Relaxed structures from a DFT study of the reaction O-H* + (O)2Sn(NMe2)2* → (O)3Sn(NMe2)* + HNMe2 (later ligand exchange; following O-H* + Sn(NMe2)4 → O-Sn(NMe2)3* + HNMe2 and then O-H* + O-Sn(NMe2)3* → (O)2Sn(NMe2)2* + HNMe2; the grafted Sn is bonded to two O of the surface) on amorphous SiO2 with 4.1 OH per nm²

They can include metastable forms and reference structures, such as a clean host or a free molecule. Learned potentials proposed many of the starting structures, and made any amorphous part.

A slab (C2H15NO60Si29Sn), relaxed in r2SCAN+rVV10 with the first 34 atoms held:
108
Lattice="12.0481 0 0 -0.1842 12.0409 0 0 0 27.5" pbc="T T F"
H 6.495 8.504 6
H 1.397 2.37 6.221
H 5.891 4.253 6.189
H 11.44 11.547 6.236
O 0.269 11.59 6.618
O 0.771 2.226 6.933
O 8.161 3.645 7.092
H 10.634 4.226 7.212
Si 6.606 3.958 7.436
Si 6.571 8.685 7.449
Si 0.771 0.764 7.654
O 7.192 10.182 7.744
H 2.94 4.14 7.884
Si 9.444 3.98 8.027
O 5.941 2.668 8.148
O 7.549 7.546 8.092
O 5.076 8.57 8.086
O 2.237 0.405 8.21
O 6.488 5.182 8.481
O 9.145 0.083 8.704
O 11.695 0.874 8.784
O 9.067 5.368 8.81
O 3.884 10.753 8.875
O 9.703 2.679 8.951
Si 7.654 6.183 8.968
Si 7.948 10.878 9
Si 3.326 0.06 9.346
Si 10.2 1.178 9.301
Si 4.285 9.267 9.312
O 8.806 9.659 9.647
O 2.968 8.441 9.835
O 6.863 11.426 10.101
O 5.329 9.28 10.562
O 2.308 11.819 10.685
Si 3.014 4.299 9.32
O 3.024 5.895 9.444
O 4.465 1.165 9.654
Si 5.349 2.517 9.654
O 4.378 3.751 9.986
O 1.804 3.583 10.122
O 7.327 6.446 10.525
Si 2.848 7.017 10.559
O 6.519 2.618 10.769
O 10.335 1.113 10.896
O 1.391 6.774 11.232
Si 9.146 9.507 11.251
O 11.714 3.325 11.476
Si 1.284 3.314 11.634
O 4.123 7.027 11.576
O 8.997 3.217 11.71
O 8.997 7.985 11.749
O 10.567 10.112 11.669
Si 7.053 11.525 11.709
Si 10.422 2.43 11.842
Si 4.977 8.382 11.918
O 7.946 0.883 12.04
Si 7.58 2.456 11.974
Si 7.687 7.053 11.97
Si 1.987 0.277 12.135
O 8.068 10.345 12.126
O 1.916 1.915 12.197
O 0.31 11.797 12.378
O 6.403 7.901 12.528
O 1.705 4.571 12.603
Si 1.162 6.112 12.7
O 5.795 11.404 12.716
O 4.017 9.244 12.887
O 8.051 5.908 13.039
Si 11.374 10.675 12.956
O 10.697 1.912 13.322
O 11.705 6.091 13.309
O 2.722 11.586 13.254
O 7.016 2.827 13.446
O 0.109 9.374 13.514
O 1.911 7.206 13.655
Si 3.349 10.259 13.965
O 10.468 11.432 14.111
H 7.876 10.347 14.319
Si 1.106 8.434 14.393
Si 5.889 11.366 14.376
Si 10.259 0.936 14.52
Si 8.606 5.572 14.521
O 9.255 4.102 14.655
O 8.671 1.098 14.778
Si 7.286 1.964 14.821
O 6.139 0.835 14.925
Si 11.348 6.33 14.906
O 2.263 9.455 14.877
O 7.093 10.413 14.873
O 4.516 10.748 14.95
O 9.753 6.65 14.961
O 0.139 7.638 15.438
H 6.703 6.311 15.513
O 7.359 5.614 15.585
O 11.005 1.62 15.8
O 11.732 5.013 15.768
H 7.09 3.84 16.026
O 7.209 2.883 16.144
Sn 10.492 3.511 16.114
H 10.006 5.717 18.049
N 10.065 3.61 18.056
H 9.87 1.528 18.276
H 8.432 4.956 18.381
H 8.353 2.419 18.53
C 9.515 4.872 18.537
C 9.439 2.446 18.676
H 9.71 4.951 19.612
H 9.647 2.479 19.751

A slab (C2H15NO60Si29Sn), relaxed in r2SCAN+rVV10 with the first 34 atoms held:
108
Lattice="12.0481 0 0 -0.1842 12.0409 0 0 0 27.5" pbc="T T F"
H 6.495 8.504 6
H 1.397 2.37 6.221
H 5.891 4.253 6.189
H 11.44 11.547 6.236
O 0.269 11.59 6.618
O 0.771 2.226 6.933
O 8.161 3.645 7.092
H 10.634 4.226 7.212
Si 6.606 3.958 7.436
Si 6.571 8.685 7.449
Si 0.771 0.764 7.654
O 7.192 10.182 7.744
H 2.94 4.14 7.884
Si 9.444 3.98 8.027
O 5.941 2.668 8.148
O 7.549 7.546 8.092
O 5.076 8.57 8.086
O 2.237 0.405 8.21
O 6.488 5.182 8.481
O 9.145 0.083 8.704
O 11.695 0.874 8.784
O 9.067 5.368 8.81
O 3.884 10.753 8.875
O 9.703 2.679 8.951
Si 7.654 6.183 8.968
Si 7.948 10.878 9
Si 3.326 0.06 9.346
Si 10.2 1.178 9.301
Si 4.285 9.267 9.312
O 8.806 9.659 9.647
O 2.968 8.441 9.835
O 6.863 11.426 10.101
O 5.329 9.28 10.562
O 2.308 11.819 10.685
Si 3.013 4.301 9.319
O 3.026 5.897 9.439
O 4.464 1.165 9.655
Si 5.347 2.519 9.654
O 4.375 3.751 9.985
O 1.802 3.59 10.125
O 7.333 6.443 10.527
Si 2.851 7.017 10.557
O 6.517 2.629 10.768
O 10.335 1.114 10.896
O 1.393 6.774 11.229
Si 9.147 9.509 11.251
O 11.714 3.324 11.48
Si 1.284 3.317 11.636
O 4.125 7.025 11.574
O 8.998 3.219 11.708
O 9.001 7.986 11.749
O 10.572 10.114 11.661
Si 7.055 11.522 11.71
Si 10.421 2.431 11.842
Si 4.981 8.379 11.917
O 7.939 0.889 12.031
Si 7.579 2.461 11.97
Si 7.694 7.051 11.973
Si 1.989 0.28 12.134
O 8.076 10.352 12.122
O 1.92 1.918 12.196
O 0.31 11.807 12.383
O 6.405 7.894 12.527
O 1.699 4.574 12.608
Si 1.16 6.117 12.697
O 5.8 11.398 12.721
O 4.016 9.24 12.882
Si 11.373 10.679 12.949
O 8.063 5.905 13.042
O 10.693 1.917 13.326
O 11.7 6.107 13.3
O 2.726 11.588 13.252
O 7.023 2.838 13.444
O 0.113 9.381 13.506
O 1.909 7.209 13.655
Si 3.352 10.258 13.959
O 10.461 11.431 14.107
Si 1.107 8.442 14.387
Si 5.886 11.372 14.38
Si 10.241 0.934 14.514
Si 8.608 5.564 14.528
H 7.963 10.542 14.55
O 8.644 1.056 14.743
O 9.269 4.094 14.669
Si 7.281 1.96 14.811
O 6.114 0.85 14.908
Si 11.351 6.345 14.897
O 2.265 9.459 14.874
O 7.08 10.421 14.909
O 4.519 10.738 14.947
O 9.754 6.642 14.971
O 0.135 7.654 15.434
H 6.678 6.265 15.486
O 7.356 5.593 15.58
O 10.947 1.617 15.815
O 11.765 5.031 15.752
Sn 10.516 3.537 16.112
H 7.146 3.812 16.075
O 7.244 2.849 16.151
H 8.934 1.909 18.036
N 9.898 3.778 17.985
H 10.917 5.603 18.24
C 9.417 2.613 18.712
C 10.546 4.767 18.832
H 10.217 2.093 19.255
H 8.665 2.938 19.44
H 11.384 4.352 19.406
H 9.809 5.157 19.543

A slab (C2H15NO60Si29Sn), relaxed in r2SCAN+rVV10 with the first 34 atoms held:
108
Lattice="12.0481 0 0 -0.1842 12.0409 0 0 0 27.5" pbc="T T F"
H 6.495 8.504 6
H 1.397 2.37 6.221
H 5.891 4.253 6.189
H 11.44 11.547 6.236
O 0.269 11.59 6.618
O 0.771 2.226 6.933
O 8.161 3.645 7.092
H 10.634 4.226 7.212
Si 6.606 3.958 7.436
Si 6.571 8.685 7.449
Si 0.771 0.764 7.654
O 7.192 10.182 7.744
H 2.94 4.14 7.884
Si 9.444 3.98 8.027
O 5.941 2.668 8.148
O 7.549 7.546 8.092
O 5.076 8.57 8.086
O 2.237 0.405 8.21
O 6.488 5.182 8.481
O 9.145 0.083 8.704
O 11.695 0.874 8.784
O 9.067 5.368 8.81
O 3.884 10.753 8.875
O 9.703 2.679 8.951
Si 7.654 6.183 8.968
Si 7.948 10.878 9
Si 3.326 0.06 9.346
Si 10.2 1.178 9.301
Si 4.285 9.267 9.312
O 8.806 9.659 9.647
O 2.968 8.441 9.835
O 6.863 11.426 10.101
O 5.329 9.28 10.562
O 2.308 11.819 10.685
Si 3.018 4.301 9.321
O 3.026 5.896 9.448
O 4.463 1.165 9.652
Si 5.35 2.514 9.655
O 4.381 3.751 9.986
O 1.806 3.587 10.126
O 7.327 6.447 10.523
Si 2.852 7.019 10.564
O 6.514 2.597 10.779
O 10.334 1.111 10.895
O 1.395 6.773 11.242
Si 9.144 9.499 11.248
O 11.711 3.326 11.476
Si 1.282 3.316 11.635
O 4.127 7.029 11.579
O 8.99 3.21 11.697
O 9.004 7.978 11.745
O 10.562 10.115 11.664
Si 7.052 11.521 11.709
Si 10.417 2.433 11.833
Si 4.984 8.382 11.921
Si 7.579 2.448 11.983
Si 7.692 7.045 11.973
Si 1.986 0.279 12.133
O 7.951 0.873 12.067
O 8.056 10.329 12.122
O 1.912 1.916 12.197
O 0.307 11.8 12.376
O 6.416 7.913 12.521
O 1.699 4.569 12.612
Si 1.166 6.114 12.711
O 5.785 11.402 12.705
O 4.022 9.246 12.889
Si 11.375 10.672 12.947
O 8.073 5.9 13.028
O 10.687 1.912 13.315
O 11.711 6.089 13.329
O 2.722 11.589 13.252
O 7.028 2.827 13.458
O 0.117 9.374 13.503
O 1.914 7.209 13.666
Si 3.356 10.265 13.962
O 10.467 11.427 14.105
H 7.7 10.09 14.168
Si 1.113 8.444 14.393
Si 5.895 11.38 14.363
Si 10.281 0.926 14.516
Si 8.591 5.574 14.529
O 9.3 4.106 14.574
Si 7.294 1.981 14.842
O 7.155 10.499 14.847
O 6.153 0.845 14.918
O 8.718 1.177 14.866
Si 11.341 6.358 14.916
O 2.267 9.467 14.877
O 4.521 10.768 14.943
O 9.748 6.651 14.974
O 0.137 7.661 15.442
O 7.384 5.696 15.595
O 11.103 1.609 15.761
H 6.943 4.854 15.787
O 11.753 5.05 15.806
Sn 10.547 3.501 15.972
O 7.114 2.948 16.124
H 7.887 3.082 16.733
H 9.024 5.523 17.625
N 9.415 3.446 17.662
H 9.803 1.414 18.063
C 9.243 4.733 18.345
C 9.658 2.349 18.602
H 10.12 5.017 18.939
H 8.385 4.656 19.019
H 8.78 2.246 19.246
H 10.529 2.526 19.243

A slab (C2H15NO60Si29Sn), relaxed in r2SCAN+rVV10 with the first 34 atoms held:
108
Lattice="12.0481 0 0 -0.1842 12.0409 0 0 0 27.5" pbc="T T F"
H 6.495 8.504 6
H 1.397 2.37 6.221
H 5.891 4.253 6.189
H 11.44 11.547 6.236
O 0.269 11.59 6.618
O 0.771 2.226 6.933
O 8.161 3.645 7.092
H 10.634 4.226 7.212
Si 6.606 3.958 7.436
Si 6.571 8.685 7.449
Si 0.771 0.764 7.654
O 7.192 10.182 7.744
H 2.94 4.14 7.884
Si 9.444 3.98 8.027
O 5.941 2.668 8.148
O 7.549 7.546 8.092
O 5.076 8.57 8.086
O 2.237 0.405 8.21
O 6.488 5.182 8.481
O 9.145 0.083 8.704
O 11.695 0.874 8.784
O 9.067 5.368 8.81
O 3.884 10.753 8.875
O 9.703 2.679 8.951
Si 7.654 6.183 8.968
Si 7.948 10.878 9
Si 3.326 0.06 9.346
Si 10.2 1.178 9.301
Si 4.285 9.267 9.312
O 8.806 9.659 9.647
O 2.968 8.441 9.835
O 6.863 11.426 10.101
O 5.329 9.28 10.562
O 2.308 11.819 10.685
Si 3.014 4.3 9.32
O 3.023 5.895 9.441
O 4.464 1.166 9.655
Si 5.348 2.518 9.654
O 4.378 3.752 9.985
O 1.805 3.584 10.123
O 7.33 6.444 10.526
Si 2.849 7.017 10.558
O 6.518 2.623 10.768
O 10.337 1.115 10.896
O 1.392 6.773 11.232
Si 9.148 9.509 11.251
O 11.716 3.326 11.478
Si 1.286 3.315 11.635
O 4.124 7.025 11.574
O 8.999 3.219 11.705
O 9.001 7.985 11.746
O 10.573 10.111 11.666
Si 7.057 11.522 11.71
Si 10.423 2.433 11.84
Si 4.979 8.38 11.917
O 7.944 0.886 12.036
Si 7.581 2.458 11.97
Si 7.691 7.055 11.97
Si 1.99 0.277 12.136
O 8.077 10.35 12.121
O 1.918 1.915 12.197
O 0.313 11.798 12.388
O 6.404 7.899 12.526
O 1.708 4.571 12.604
Si 1.165 6.112 12.7
O 5.802 11.399 12.722
O 4.016 9.24 12.884
O 8.056 5.911 13.041
Si 11.374 10.674 12.956
O 10.695 1.916 13.322
O 11.71 6.089 13.312
O 2.73 11.587 13.253
O 7.023 2.833 13.444
O 0.106 9.374 13.52
O 1.914 7.208 13.654
Si 3.353 10.257 13.961
O 10.462 11.433 14.111
Si 1.108 8.435 14.393
Si 5.891 11.37 14.382
Si 10.256 0.939 14.517
Si 8.613 5.573 14.521
H 7.968 10.54 14.548
O 9.265 4.102 14.652
O 8.662 1.078 14.768
Si 7.287 1.965 14.815
O 6.13 0.846 14.915
Si 11.354 6.33 14.909
O 2.266 9.457 14.875
O 7.085 10.417 14.906
O 4.523 10.738 14.948
O 9.759 6.65 14.965
O 0.146 7.637 15.441
H 6.723 6.314 15.535
O 7.37 5.607 15.591
O 10.987 1.623 15.804
O 11.739 5.014 15.772
H 7.104 3.835 16.031
O 7.229 2.878 16.142
Sn 10.492 3.518 16.119
N 10.101 3.62 18.066
H 10.209 5.723 18.089
H 9.744 1.556 18.248
H 8.593 5.083 18.473
H 8.324 2.561 18.599
C 9.672 4.913 18.585
C 9.414 2.495 18.691
H 9.914 4.959 19.652
H 9.675 2.478 19.754

A slab (C2H15NO60Si29Sn), relaxed in r2SCAN+rVV10 with the first 34 atoms held:
108
Lattice="12.0481 0 0 -0.1842 12.0409 0 0 0 27.5" pbc="T T F"
H 6.495 8.504 6
H 1.397 2.37 6.221
H 5.891 4.253 6.189
H 11.44 11.547 6.236
O 0.269 11.59 6.618
O 0.771 2.226 6.933
O 8.161 3.645 7.092
H 10.634 4.226 7.212
Si 6.606 3.958 7.436
Si 6.571 8.685 7.449
Si 0.771 0.764 7.654
O 7.192 10.182 7.744
H 2.94 4.14 7.884
Si 9.444 3.98 8.027
O 5.941 2.668 8.148
O 7.549 7.546 8.092
O 5.076 8.57 8.086
O 2.237 0.405 8.21
O 6.488 5.182 8.481
O 9.145 0.083 8.704
O 11.695 0.874 8.784
O 9.067 5.368 8.81
O 3.884 10.753 8.875
O 9.703 2.679 8.951
Si 7.654 6.183 8.968
Si 7.948 10.878 9
Si 3.326 0.06 9.346
Si 10.2 1.178 9.301
Si 4.285 9.267 9.312
O 8.806 9.659 9.647
O 2.968 8.441 9.835
O 6.863 11.426 10.101
O 5.329 9.28 10.562
O 2.308 11.819 10.685
Si 3.014 4.3 9.32
O 3.022 5.896 9.443
O 4.464 1.166 9.654
Si 5.348 2.518 9.654
O 4.379 3.753 9.985
O 1.805 3.583 10.123
O 7.329 6.446 10.525
Si 2.848 7.017 10.559
O 6.519 2.622 10.768
O 10.336 1.113 10.896
O 1.391 6.772 11.234
Si 9.149 9.509 11.251
O 11.716 3.324 11.476
Si 1.286 3.314 11.635
O 4.124 7.026 11.575
O 8.999 3.218 11.704
O 9 7.985 11.745
O 10.574 10.111 11.667
Si 7.056 11.522 11.71
Si 10.423 2.431 11.839
Si 4.979 8.38 11.917
O 7.943 0.886 12.039
Si 7.582 2.459 11.97
Si 7.69 7.055 11.969
Si 1.991 0.277 12.137
O 8.076 10.351 12.122
O 1.918 1.914 12.197
O 0.314 11.797 12.388
O 6.404 7.899 12.527
O 1.707 4.57 12.605
Si 1.164 6.111 12.703
O 5.801 11.398 12.721
O 4.016 9.241 12.884
O 8.056 5.91 13.038
Si 11.374 10.674 12.957
O 10.694 1.916 13.321
O 11.709 6.086 13.317
O 2.731 11.587 13.254
O 7.024 2.835 13.444
O 0.105 9.374 13.522
O 1.912 7.207 13.656
Si 3.353 10.257 13.963
O 10.461 11.434 14.11
Si 1.107 8.435 14.395
Si 5.892 11.371 14.38
Si 10.259 0.941 14.518
Si 8.607 5.576 14.521
H 7.963 10.52 14.516
O 9.254 4.104 14.659
O 8.666 1.088 14.775
Si 7.288 1.968 14.816
O 6.132 0.846 14.914
Si 11.351 6.329 14.913
O 2.266 9.457 14.876
O 7.089 10.421 14.901
O 4.525 10.737 14.948
O 9.755 6.651 14.965
O 0.145 7.636 15.443
H 6.706 6.32 15.51
O 7.358 5.618 15.582
O 10.999 1.625 15.8
O 11.729 5.013 15.779
H 7.095 3.84 16.025
O 7.219 2.883 16.142
Sn 10.484 3.515 16.122
H 9.915 5.717 18.038
N 10.047 3.612 18.063
H 9.916 1.528 18.308
H 8.364 4.905 18.352
H 8.362 2.369 18.504
C 9.447 4.86 18.524
C 9.442 2.435 18.68
H 9.623 4.953 19.601
H 9.618 2.489 19.76
